Relaxed structures: amorphous SiO2/HfO2 with an oxide layer of 75% Mo and 25% Sm

Each slab has the added oxide between SiO2 below and HfO2 above. Learned potentials melted, quenched and relaxed it. DFT then relaxed only its middle, for up to 12 steps.

A slab (Hf24Mo6O117Si24Sm2), relaxed in r2SCAN:
173
Lattice="10.5 0 0 0 10.5 0 0 0 30" pbc="T T F"
O 2.867 2.865 5.134
O 5.545 3.432 5.101
O 0.218 3.483 5.096
O 0.972 0.906 5.233
O 7.656 1.917 5.17
O 0.403 8.743 5.29
O 8.999 10.304 5.289
O 10.279 6.094 5.407
O 8.203 4.44 5.505
Si 1.363 2.436 5.623
Si 7.058 3.302 5.718
O 2.228 7.192 5.819
Si 0.024 10.211 5.811
Si 9.795 4.607 5.857
Si 7.805 0.562 6.034
Si 4.264 2.882 5.98
Si 0.621 7.326 6.03
O 6.435 10.212 6.03
O 4.045 9.175 6.28
O 4.459 1.349 6.509
Si 3.308 7.849 6.828
Si 5.028 10.358 6.813
O 4.31 6.599 7.118
O 1.403 2.57 7.245
O 4.238 3.925 7.238
O 6.815 3.069 7.288
O 0.079 10.281 7.448
O 10.083 4.404 7.468
O 8.265 0.832 7.579
O 2.075 5.135 7.649
O 0.199 7.421 7.614
Si 3.682 5.298 7.871
Si 1.043 3.939 8.044
O 2.537 8.238 8.217
O 5.268 10.115 8.392
Si 9.358 0.05 8.501
Si 6.896 3.327 8.872
Si 1.14 7.734 8.891
O 8.596 9.173 8.921
O 6.377 4.836 9.19
O 8.404 3.265 9.497
O 3.841 5.651 9.453
O 5.906 2.283 9.632
O 1.155 3.537 9.578
O 9.909 0.853 9.788
O 1.212 6.386 9.789
Si 5.117 9.655 9.92
O 7.512 6.976 9.98
O 4.403 8.224 10.048
O 0.619 8.831 9.972
Si 7.859 8.538 10.212
Si 6.777 5.65 10.537
Si 4.108 6.745 10.632
O 6.582 9.453 10.574
O 4.365 0.387 10.665
O 3.551 2.959 10.677
Si 4.809 1.945 10.768
Si 1.989 3.278 10.945
Si 8.872 3.783 10.985
O 9.91 5.024 11.07
Si 10.396 1.203 11.308
Si 0.791 5.892 11.275
O 5.481 6.154 11.387
O 1.342 1.914 11.521
O 7.536 4.587 11.511
O 8.854 8.577 11.462
Si 10.457 8.73 11.473
O 9.35 2.418 11.767
O 1.747 4.644 11.814
O 3.113 6.802 11.856
O 0.459 7.288 12.113
O 0.114 10.259 12.081
O 5.504 2.129 12.234
Sm 4.17 5.978 13.68
O 3.602 3.728 13.792
Mo 5.477 2.862 13.932
O 6.032 4.512 13.891
O 2.035 6.674 14.674
O 8.05 8.601 14.664
O 6.781 2.11 14.798
O 4.558 7.896 14.905
O 4.409 2.021 15.335
O 1.532 1.746 15.589
Hf 2.901 3.37 15.698
O 2.733 9.523 15.718
O 6.939 6.275 15.836
O 9.984 6.736 15.82
Mo 8.255 7.485 15.896
O 6.002 9.771 16.033
O 10.454 9.883 16.01
O 3.975 5.153 16.06
Mo 1.227 6.279 16.129
O 1.165 4.534 16.214
Mo 4.529 8.936 16.34
Mo 1.437 0.129 16.356
Sm 5.805 1.531 17.054
Hf 5.631 5.466 17.257
O 6.17 3.684 17.402
O 8.107 8.167 17.49
O 3.199 2.953 17.589
O 1.933 7.072 17.573
O 4.653 7.625 17.604
O 7.888 0.493 17.65
O 4.192 10.451 17.665
O 1.632 0.176 18.125
O 6.814 6.12 18.917
O 9.882 1.447 19.137
O 4.457 5.403 19.084
O 9.645 6.015 19.146
Mo 8.526 0.252 19.22
O 4.774 1.958 19.331
O 9.61 9.145 19.311
Hf 3.347 3.65 19.394
Hf 3.136 7.018 19.355
Hf 3.294 0.398 19.465
Hf 8.228 7.401 19.572
O 1.992 5.117 19.725
O 3.804 8.919 19.71
O 7.076 9.275 19.732
O 2.182 2.231 20.117
O 7.431 1.215 20.267
O 1.536 7.438 20.489
Hf 0.258 5.603 20.654
Hf 5.89 5.505 20.752
O 1.702 10.461 20.803
Hf 0.401 1.83 20.865
O 6.972 3.877 20.908
Hf 5.515 8.829 20.884
Hf 0.381 9.017 20.916
Hf 5.892 2.247 20.969
O 10.156 3.695 21.212
O 4.354 7.033 21.21
O 6.916 7.205 21.186
O 4.691 0.242 21.284
O 4.4 3.777 21.275
O 9.59 7.294 21.349
O 9.644 0.211 21.393
O 0.354 1.969 22.979
O 5.603 1.968 22.977
O 0.356 5.47 22.98
O 5.606 5.471 22.979
O 0.355 8.969 22.978
O 5.605 8.969 22.979
O 3.076 1.967 23.173
O 8.327 1.967 23.172
O 3.076 5.465 23.174
O 8.328 5.466 23.174
O 3.077 8.964 23.174
O 8.327 8.966 23.174
Hf 4.19 0.216 23.461
Hf 9.441 0.216 23.461
Hf 4.19 3.716 23.462
Hf 9.442 3.715 23.462
Hf 4.192 7.216 23.463
Hf 9.441 7.217 23.462
Hf 1.605 1.965 24.562
Hf 6.854 1.965 24.562
Hf 1.605 5.464 24.565
Hf 6.855 5.464 24.564
Hf 1.605 8.963 24.564
Hf 6.855 8.964 24.562
O 0.309 0.218 24.936
O 5.558 0.22 24.935
O 0.308 3.718 24.936
O 5.559 3.719 24.934
O 0.308 7.22 24.938
O 5.558 7.219 24.938
O 2.75 0.214 24.985
O 8 0.214 24.985
O 2.751 3.715 24.988
O 8.001 3.714 24.987
O 2.75 7.212 24.987
O 7.999 7.214 24.986

A slab (Hf24Mo6O117Si24Sm2), relaxed in r2SCAN:
173
Lattice="10.5 0 0 0 10.5 0 0 0 30" pbc="T T F"
O 1.528 5.65 5.076
O 10.086 7.745 5.175
O 4.692 8.739 5.216
O 2.846 0.21 5.324
O 2.357 2.89 5.277
O 7.409 8.107 5.263
O 0.362 1.265 5.351
O 3.949 4.829 5.701
O 2.122 8.178 5.696
O 8.904 10.155 5.745
Si 1.901 1.433 5.839
Si 2.369 4.428 5.83
Si 0.961 7.053 5.757
Si 8.849 8.543 5.896
Si 3.306 9.261 5.923
O 8.444 2.309 5.976
O 6.804 4.389 5.989
Si 5.981 8.136 6.027
Si 9.491 1.085 6.196
Si 5.364 5.053 6.47
O 5.612 6.641 6.51
Si 8.04 3.655 6.8
O 9.398 4.539 7.052
O 1.598 4.3 7.286
O 0.579 6.617 7.274
O 6.166 9.104 7.335
O 1.927 1.31 7.472
O 8.875 8.168 7.47
O 3.611 9.394 7.522
O 9.86 1.13 7.784
Si 0.256 5.11 7.79
O 5.057 4.369 7.901
O 7.438 3.297 8.277
Si 4.966 9.235 8.414
Si 0.757 1.27 8.588
Si 5.939 3.459 8.903
O 4.949 2.186 9.053
Si 9.116 8.232 9.079
O 4.72 7.896 9.313
O 0.045 5.056 9.393
O 0.124 7.856 9.382
O 5.396 10.273 9.531
O 1.154 0.059 9.581
O 0.707 2.573 9.565
O 8.035 7.11 9.651
O 8.794 9.547 10.034
Si 4.881 1.095 10.248
O 6.218 3.968 10.407
Si 0.21 3.807 10.464
O 3.364 0.92 10.796
Si 4.604 7.295 10.804
O 3.313 6.34 10.915
Si 1.955 0.149 10.975
Sm 0.985 6.961 11.046
O 5.946 6.478 11.175
Si 7.481 6.948 11.174
O 9.339 3.468 11.256
O 5.922 1.542 11.403
O 2.225 9.126 11.516
O 1.148 4.5 11.564
Si 8.938 9.241 11.659
Si 5.974 3.127 11.795
O 8.391 5.8 11.883
O 7.604 8.344 12.008
O 1.068 0.916 12.077
O 10.188 8.347 12.078
O 4.55 8.399 12.052
Si 8.583 4.298 12.436
O 9.068 0.113 12.534
O 4.631 3.511 12.501
Sm 3.053 4.848 12.683
O 7.201 3.541 12.777
Si 3.138 8.617 12.803
Si 10.398 0.756 13.181
O 2.494 7.232 13.34
O 9.955 2.219 13.688
O 2.028 3.011 13.922
O 9.198 4.579 13.937
O 3.022 9.681 14.009
O 0.592 0.044 14.501
Mo 0.51 3.557 14.533
O 1.121 5.411 14.499
O 3.94 5.46 14.808
O 7.598 9.892 15.139
O 7.461 6.991 15.262
Mo 2.531 6.351 15.375
O 7.687 2.814 15.471
Mo 1.764 9.473 15.47
Hf 7.69 4.981 15.552
O 0.633 8.253 15.742
O 3.146 8.012 15.8
O 0.472 3.039 16.118
Mo 7.345 8.569 16.17
O 6.113 4.802 16.746
O 9.057 5.089 16.82
O 9.071 0.802 16.945
O 5.931 1.089 16.947
Mo 7.583 1.778 16.86
O 2.198 5.511 16.925
O 2.191 10.273 16.995
O 5.83 8.884 17.069
O 8.568 8.679 17.471
O 7.762 3.002 18.198
O 3.835 3.777 18.577
Hf 5.543 4.983 18.597
O 3.646 9.082 18.637
Hf 5.413 10.296 18.569
O 3.685 0.983 18.675
O 0.511 3.776 18.661
O 0.397 6.276 18.732
O 4.002 6.316 18.66
O 0.644 9.036 18.674
O 0.627 0.947 18.767
Hf 9.319 4.965 18.799
O 7.422 5.976 18.822
Hf 9.381 10.227 18.755
O 7.415 0.47 18.876
Hf 2.18 4.97 18.93
Mo 2.151 10.168 19.097
O 5.855 8.692 19.851
O 5.857 3.452 20.021
Hf 3.98 2.433 20.108
Hf 4.024 7.597 20.143
O 9.048 8.688 20.095
Hf 7.446 2.142 20.158
Hf 0.409 2.436 20.167
Hf 7.423 7.402 20.202
Hf 0.368 7.588 20.18
O 9.083 3.462 20.286
O 5.577 0.96 20.548
O 2.207 3.455 20.474
O 2.173 8.88 20.492
O 2.216 0.864 20.608
O 9.27 0.926 20.559
O 9.23 6.215 20.649
O 2.217 6.292 20.58
O 5.628 6.262 20.662
O 0.437 2.104 22.275
O 3.938 2.102 22.277
O 7.44 2.105 22.276
O 0.44 7.352 22.274
O 3.938 7.353 22.272
O 7.438 7.355 22.274
O 0.442 4.826 22.471
O 3.94 4.826 22.471
O 7.44 4.827 22.47
O 0.444 10.077 22.472
O 3.941 10.076 22.472
O 7.44 10.078 22.471
Hf 2.193 0.691 22.762
Hf 5.691 0.691 22.761
Hf 9.192 0.691 22.759
Hf 2.191 5.941 22.759
Hf 5.69 5.941 22.758
Hf 9.191 5.941 22.757
Hf 0.441 3.354 23.86
Hf 3.941 3.356 23.861
Hf 7.441 3.356 23.859
Hf 0.442 8.604 23.859
Hf 3.94 8.603 23.859
Hf 7.439 8.605 23.858
O 2.188 2.063 24.231
O 5.69 2.063 24.231
O 9.191 2.059 24.232
O 2.193 7.312 24.228
O 5.689 7.311 24.229
O 9.189 7.309 24.229
O 2.191 4.504 24.288
O 5.691 4.503 24.285
O 9.191 4.5 24.282
O 9.191 9.749 24.282
O 2.191 9.753 24.29
O 5.69 9.752 24.287

A slab (Hf24Mo6O117Si24Sm2), relaxed in r2SCAN:
173
Lattice="10.5 0 0 0 10.5 0 0 0 31" pbc="T T F"
O 2.196 9.582 5.496
O 3.457 1.497 5.636
O 4.907 9.695 5.655
O 2.229 6.995 5.781
O 3.56 4.339 5.879
O 10.252 8.343 6.012
Si 3.481 10.419 6.067
Si 1.383 8.343 6.215
O 7.583 8.795 6.266
Si 2.72 5.62 6.545
Si 3.714 2.834 6.565
Si 6.082 9.27 6.731
O 10.402 2.577 6.776
O 9.355 0.16 6.852
O 1.267 4.969 6.866
Si 9.071 9.065 6.923
O 5.261 2.635 7.086
O 6.335 0.138 7.547
Si 0.986 3.529 7.54
Si 9.438 1.567 7.632
O 5.471 8.047 7.595
O 2.467 2.821 7.662
O 3.37 10.364 7.707
O 7.912 2.169 7.785
O 3.667 6.087 7.792
O 1.453 8.596 7.821
Si 6.341 1.71 7.902
O 9.073 8.654 8.511
Si 4.519 7.212 8.604
Si 2.511 9.425 8.725
O 0.241 3.894 8.913
O 10.253 1.353 9.026
O 9.43 6.233 9.252
O 3.45 8.221 9.315
O 6.18 2.185 9.452
O 5.23 6.371 9.799
Si 9.24 7.74 9.816
O 1.679 10.246 9.842
Si 9.836 4.796 9.878
O 8.439 3.965 10.186
Si 0.648 0.927 10.314
Si 7.058 3.1 10.497
O 3.239 4.806 10.716
O 7.848 7.813 10.699
O 10.406 8.213 10.766
O 1.74 1.941 11.013
O 5.942 4.154 11.032
Si 4.787 5.301 10.954
O 0.399 5.095 11.088
O 9.995 0.834 11.459
O 7.566 1.986 11.565
Si 1.938 5.111 11.715
Si 8.587 0.919 12.226
Si 7.637 8.374 12.198
O 7.952 9.946 12.289
Si 2.304 2.34 12.472
O 4.782 5.936 12.452
O 2.161 6.48 12.463
O 6.089 8.169 12.597
O 3.927 2.158 12.729
O 1.912 3.865 12.773
Sm 0.408 7.683 12.797
O 8.532 7.492 13.279
O 0.417 9.77 13.42
Si 5.467 6.957 13.464
O 1.711 1.481 13.703
O 10.038 5.59 13.739
O 8.637 1.498 13.774
O 6.07 2.54 14.207
Si 1.463 0.018 14.307
Si 4.484 2.232 14.255
O 6.617 6.109 14.261
Mo 8.478 5.757 14.448
O 2.786 9.589 14.539
O 8.18 3.934 14.585
O 4.582 7.72 14.611
Si 7.604 2.405 14.654
O 3.58 3.403 15.038
O 6.292 9.816 15.052
O 4.309 0.936 15.182
Mo 4.569 9.491 15.287
O 0.306 8.011 15.352
O 0.863 2.901 15.771
O 0.838 0.252 15.865
O 8.849 6.085 16.14
O 7.84 1.822 16.166
Mo 2.239 3.893 16.237
O 3.791 5.377 16.639
Hf 9.861 1.689 16.673
O 1.244 5.336 16.66
Mo 0.251 8.988 16.729
O 9.192 10.183 16.837
O 4.64 9.395 17.015
O 6.02 6.847 17.402
Sm 6.975 10.23 17.353
O 1.798 8.676 17.605
O 9.414 3.69 17.701
O 9.684 7.882 17.748
O 2.608 3.075 17.756
Hf 9.984 5.616 17.826
Mo 4.923 5.672 17.932
O 5.901 4.141 18.068
O 10.249 1.422 18.521
O 6.731 1.198 19.083
O 3.813 6.78 19.146
O 8.583 6.082 19.239
O 0.674 4.37 19.441
O 0.673 6.832 19.393
O 7.75 9.258 19.376
Hf 2.312 8.163 19.602
O 3.983 9.628 19.633
Hf 9.593 2.961 19.702
O 4.112 4.348 19.653
Hf 5.81 2.929 19.849
Hf 2.374 3.204 19.84
Hf 9.329 8.072 19.847
O 0.536 9.32 19.786
O 7.669 3.635 19.991
O 3.766 1.705 20.174
O 1.027 2.039 20.668
O 6.032 6.558 20.813
Hf 7.441 0.153 20.852
O 9.05 1.365 20.916
Hf 7.692 5.435 21.026
Mo 4.239 0.102 21.075
Hf 0.311 0.267 21.118
Hf 0.623 5.678 21.137
Hf 4.228 5.79 21.102
O 2.41 6.966 21.289
O 5.779 1.356 21.367
O 9.565 4.218 21.518
O 2.34 4.337 21.538
O 9.375 6.797 21.453
O 9.192 9.443 21.542
O 5.688 9.471 21.517
O 2.431 9.88 21.509
O 5.769 4.167 21.57
O 0.586 0.154 23.181
O 4.082 0.153 23.181
O 7.585 0.154 23.183
O 0.586 5.406 23.199
O 4.085 5.405 23.201
O 7.588 5.407 23.2
O 0.588 2.883 23.39
O 4.09 2.881 23.39
O 7.589 2.883 23.391
O 0.586 8.128 23.382
O 4.087 8.129 23.384
O 7.587 8.128 23.383
Hf 2.339 3.997 23.686
Hf 5.838 3.997 23.687
Hf 9.338 3.999 23.686
Hf 2.337 9.246 23.666
Hf 5.838 9.245 23.666
Hf 9.337 9.244 23.666
Hf 0.588 1.408 24.769
Hf 4.088 1.407 24.769
Hf 7.589 1.408 24.77
Hf 0.587 6.664 24.779
Hf 4.087 6.665 24.78
Hf 7.586 6.665 24.78
O 2.338 0.12 25.134
O 5.836 0.119 25.133
O 9.34 0.118 25.134
O 2.338 2.558 25.206
O 5.84 2.558 25.208
O 9.338 2.557 25.208
O 2.335 5.373 25.155
O 5.837 5.373 25.154
O 9.336 5.373 25.155
O 2.336 7.814 25.199
O 5.837 7.815 25.201
O 9.336 7.814 25.201

A slab (Hf24Mo6O117Si24Sm2), relaxed in r2SCAN:
173
Lattice="10.5 0 0 0 10.5 0 0 0 31" pbc="T T F"
O 2.8 1.732 5.4
O 3.78 4.45 5.494
O 2.109 9.531 5.633
O 5.702 6.305 5.748
O 2.849 6.98 5.825
Si 4.111 5.93 6.144
Si 3.501 2.99 6.183
O 8.087 7.658 6.219
Si 2.239 0.499 6.331
O 0.204 7.961 6.531
Si 1.842 8.138 6.474
O 8.111 5.045 6.621
Si 7.133 6.383 6.621
O 4.866 2.257 6.673
O 9.102 10.183 6.736
O 0.777 1.049 6.758
O 8.94 2.442 7.046
Si 9.228 8.556 6.988
Si 9.775 1.052 7.345
O 2.535 3.349 7.447
O 3.264 0.193 7.612
Si 8.142 3.76 7.646
O 4.159 5.885 7.768
O 6.579 3.515 7.924
O 2.259 8.384 8.043
Si 5.511 2.351 8.147
O 6.653 6.576 8.163
O 4.837 8.443 8.177
Si 3.508 9.333 8.506
Si 5.133 6.892 8.611
O 8.918 8.432 8.579
O 6.283 1.079 8.793
O 9.939 0.973 8.965
Si 2.794 3.078 9.016
O 4.367 2.756 9.216
O 8.663 4.085 9.157
O 1.835 1.899 9.483
O 2.487 4.4 9.842
Si 0.506 1.295 10.148
Si 8.489 8.751 10.123
O 3.384 9.536 10.081
O 4.841 6.628 10.155
Si 6.894 0.995 10.336
O 7.942 10.271 10.336
Si 7.879 3.958 10.576
O 6.369 4.55 10.702
O 7.296 7.845 10.748
O 7.655 2.357 10.782
O 1.039 10.468 10.891
O 9.781 8.459 11.052
O 10.439 2.25 11.33
Si 5.298 5.596 11.323
Si 2.361 9.662 11.327
O 5.692 0.8 11.421
Si 2.455 4.539 11.444
O 8.839 4.822 11.568
O 1.111 5.442 11.6
O 3.914 5.02 11.932
O 1.743 8.274 11.926
O 2.19 3.162 12.256
Si 6.616 7.891 12.253
O 5.318 8.87 12.264
Si 10.194 5.204 12.364
Si 0.162 8.152 12.36
O 3.278 10.459 12.412
O 6.038 6.397 12.503
Si 4.908 10.397 12.508
Si 0.713 2.65 12.739
O 10.069 6.709 13.008
O 10.433 3.955 13.364
O 7.6 8.342 13.4
O 10.473 9.036 13.691
O 0.805 1.502 13.802
O 5.258 0.395 14.047
Sm 8.918 7.822 14.986
Sm 0.864 10.412 15.185
O 3.1 9.901 15.386
O 8.957 5.573 15.565
O 8.898 10.278 15.617
O 4.823 7.051 15.704
Mo 4.587 0.227 15.794
O 6.617 0.989 16.412
O 4.018 1.675 16.416
O 7.362 7.783 16.702
O 0.178 8.395 16.65
Mo 8.316 0.985 16.776
O 0.017 1.325 16.802
O 6.644 4.908 16.874
O 8.61 2.899 17.01
Mo 8.319 4.789 16.996
Mo 5.631 7.666 17.047
O 5.09 9.482 17.142
O 0.536 4.182 17.385
Mo 0.329 2.63 18.052
Mo 0.769 8.241 18.33
O 8.513 0.385 18.395
O 8.829 5.727 18.417
O 5.261 6.706 18.478
O 1.745 6.789 18.556
O 1.857 2.025 18.675
O 1.723 9.652 18.682
O 9.839 2.667 19.573
O 10.056 8.066 19.643
O 7.015 2.197 20.316
O 3.664 4.864 20.33
O 7.124 7.444 20.307
Hf 2.133 0.831 20.409
O 3.793 2.1 20.394
O 7.106 4.946 20.369
O 3.675 7.376 20.431
O 3.802 10.124 20.364
O 7.067 10.19 20.447
O 0.112 0.148 20.504
O 0.168 5.253 20.456
Hf 8.749 6.212 20.509
Hf 8.703 0.991 20.566
Hf 2.08 6.11 20.566
Hf 5.414 6.273 20.6
Hf 5.424 0.982 20.843
O 1.653 2.478 21.602
O 1.631 7.737 21.733
Hf 3.637 3.539 21.837
Hf 0.079 3.735 21.847
Hf 0.076 9.052 21.844
Hf 7.112 3.589 21.85
Hf 3.638 8.789 21.863
Hf 7.16 8.774 21.865
O 8.957 2.465 21.98
O 9.018 7.714 21.954
O 5.418 7.675 22.129
O 5.404 2.423 22.269
O 1.939 4.937 22.323
O 5.355 4.948 22.281
O 8.825 5 22.277
O 1.962 10.224 22.264
O 8.821 10.25 22.306
O 5.363 10.178 22.385
O 0.127 3.821 23.978
O 3.627 3.82 23.974
O 7.127 3.819 23.976
O 0.126 9.071 23.974
O 3.627 9.069 23.975
O 7.127 9.07 23.976
O 0.127 1.097 24.172
O 3.627 1.096 24.171
O 7.128 1.097 24.172
O 0.128 6.349 24.169
O 3.627 6.347 24.173
O 7.128 6.346 24.172
Hf 1.877 5.235 24.46
Hf 5.377 5.234 24.46
Hf 8.878 5.234 24.46
Hf 1.876 10.484 24.457
Hf 5.377 10.484 24.459
Hf 8.876 10.485 24.459
Hf 0.127 2.57 25.56
Hf 3.627 2.57 25.558
Hf 7.127 2.571 25.56
Hf 0.128 7.819 25.558
Hf 3.628 7.82 25.559
Hf 7.129 7.819 25.559
O 1.88 3.865 25.932
O 5.373 3.865 25.933
O 8.874 3.866 25.934
O 1.875 9.115 25.93
O 5.377 9.114 25.933
O 8.876 9.115 25.932
O 1.876 1.424 25.983
O 5.377 1.424 25.984
O 8.878 1.426 25.985
O 1.876 6.674 25.985
O 5.378 6.674 25.984
O 8.88 6.674 25.985

A slab (Hf24Mo6O117Si24Sm2), relaxed in r2SCAN:
173
Lattice="10.5 0 0 0 10.5 0 0 0 31" pbc="T T F"
O 2.996 5.014 5.264
O 5.246 6.572 5.605
O 5.366 3.873 5.665
Si 4.455 5.193 5.967
O 0.257 4.085 6.229
O 7.318 8.254 6.2
Si 1.819 4.564 6.332
O 7.016 1.911 6.404
O 10.146 8.079 6.553
Si 5.887 7.631 6.69
O 3.101 0.407 6.785
Si 5.922 2.995 6.925
O 2.465 3.141 6.853
O 4.772 8.794 6.942
O 1.563 6.036 6.995
Si 8.675 8.676 7.037
O 8.685 10.321 7.086
Si 8.118 1.306 7.438
Si 0.922 7.451 7.434
O 2.119 8.527 7.371
Si 3.167 1.871 7.533
O 9.255 2.443 7.549
Si 3.418 9.474 7.518
O 4.248 5.209 7.625
O 4.739 2.2 7.681
Si 10.026 3.853 7.682
O 6.521 4.073 8.016
O 9.201 5.213 8.082
O 6.17 6.789 8.063
Si 5.619 5.339 8.535
O 8.483 7.932 8.463
O 0.644 3.569 8.836
O 7.323 1.287 8.852
O 0.328 7.123 8.928
O 2.486 1.594 8.989
Si 9.276 6.598 8.981
O 3.622 9.763 9.121
Si 1.531 2.632 9.842
O 5.596 5.176 10.122
O 6.076 10.094 10.294
Si 7.042 0.914 10.391
O 8.749 6.225 10.438
Si 4.453 9.996 10.445
O 0.522 1.733 10.737
O 2.478 3.634 10.721
O 8.5 0.785 11.033
O 3.865 0.893 11.031
O 6.193 1.91 11.401
Si 5.665 5.473 11.713
O 4.22 8.927 11.662
Si 9.821 1.387 11.785
O 6.653 6.75 11.923
Si 8.317 6.767 11.906
Si 4.758 1.639 12.14
O 4.088 5.439 12.113
O 8.881 8.302 12.05
Si 3.037 4.152 12.179
O 10.266 0.052 12.63
O 9.528 2.606 12.749
O 4.031 2.934 12.717
O 6.405 4.35 12.7
O 8.965 5.897 13.05
O 1.844 4.448 13.164
Si 9.543 9.235 13.178
Si 4.402 9.406 13.195
O 4.825 0.492 13.345
Sm 10.263 4.338 13.869
O 5.671 8.656 13.896
O 2.994 9.124 13.941
O 0.275 8.54 14.023
O 8.268 9.583 14.185
Mo 6.583 4.051 14.536
Si 1.607 9.121 14.746
Si 6.902 9.092 14.835
O 6.048 2.399 15.139
O 8.193 4.172 15.149
O 1.248 0.156 15.238
O 5.663 5.209 15.34
O 3.382 2.331 15.642
O 0.722 2.773 15.783
O 0.309 5.808 15.75
O 7.149 7.898 15.96
O 6.261 10.091 16.015
O 1.823 8.169 16.056
Mo 1.887 1.597 16.209
Hf 5.051 1.3 16.487
O 3.433 0.05 16.716
Mo 0.632 7.011 16.922
O 9.01 10.379 17.089
O 9.647 7.723 17.265
Mo 6.231 8.544 17.446
O 4.939 7.485 17.547
O 1.868 1.499 18.078
O 4.767 2.352 18.105
O 9.832 2.246 18.215
O 7.132 1.618 18.303
O 5.308 10.023 18.338
Mo 8.78 0.897 18.406
O 1.123 5.98 18.384
O 1.504 8.893 18.717
Hf 3.039 10.178 18.653
O 6.664 5.53 18.959
O 7.152 8.495 18.999
Hf 5.72 2.212 19.802
O 9.557 0.199 20.038
Sm 0.808 2.329 20.094
O 3.789 8.795 20.082
O 4.353 0.742 20.239
O 4.667 4.104 20.235
O 9.778 4.156 20.209
Hf 0.59 5.72 20.235
O 9.889 7.483 20.314
O 1.805 0.296 20.378
Hf 5.776 9.418 20.391
Mo 5.993 5.428 20.479
O 1.946 4.295 20.626
Hf 0.932 8.924 20.629
O 5.46 7.177 20.683
O 6.903 0.722 20.761
O 6.984 3.579 20.855
O 1.875 7.062 21.044
O 7.44 5.84 21.72
O 7.428 8.977 21.7
Hf 8.537 0.27 21.836
Hf 8.681 4.04 21.816
Hf 3.615 7.647 21.821
Hf 3.197 0.491 21.927
Hf 3.417 3.792 21.928
Hf 8.696 7.466 21.886
O 2.116 2.196 22.073
O 9.49 2.152 22.146
O 4.69 2.249 22.326
O 4.373 5.661 22.343
O 9.954 5.703 22.336
O 2.215 9.203 22.261
O 9.929 9.246 22.301
O 4.81 9.356 22.343
O 3.486 0.487 23.997
O 8.737 0.487 23.986
O 3.487 3.965 23.995
O 8.738 3.964 23.987
O 3.499 7.475 23.991
O 8.75 7.475 23.982
O 0.767 0.477 24.192
O 6.015 0.477 24.191
O 0.767 3.971 24.193
O 6.016 3.971 24.191
O 0.777 7.474 24.183
O 6.026 7.475 24.179
Hf 4.898 2.224 24.482
Hf 10.15 2.223 24.476
Hf 4.911 5.723 24.473
Hf 10.163 5.722 24.469
Hf 4.91 9.225 24.475
Hf 10.163 9.224 24.467
Hf 2.24 0.475 25.583
Hf 7.494 0.476 25.575
Hf 2.242 3.97 25.582
Hf 7.494 3.97 25.575
Hf 2.248 7.473 25.576
Hf 7.5 7.473 25.567
O 3.545 5.723 25.946
O 8.795 5.722 25.938
O 3.544 9.226 25.947
O 8.795 9.227 25.936
O 1.093 2.223 26.005
O 3.536 2.226 25.964
O 6.345 2.225 26.004
O 8.787 2.225 25.955
O 1.103 5.727 26
O 6.355 5.728 25.996
O 1.103 9.22 25.998
O 6.356 9.222 25.997
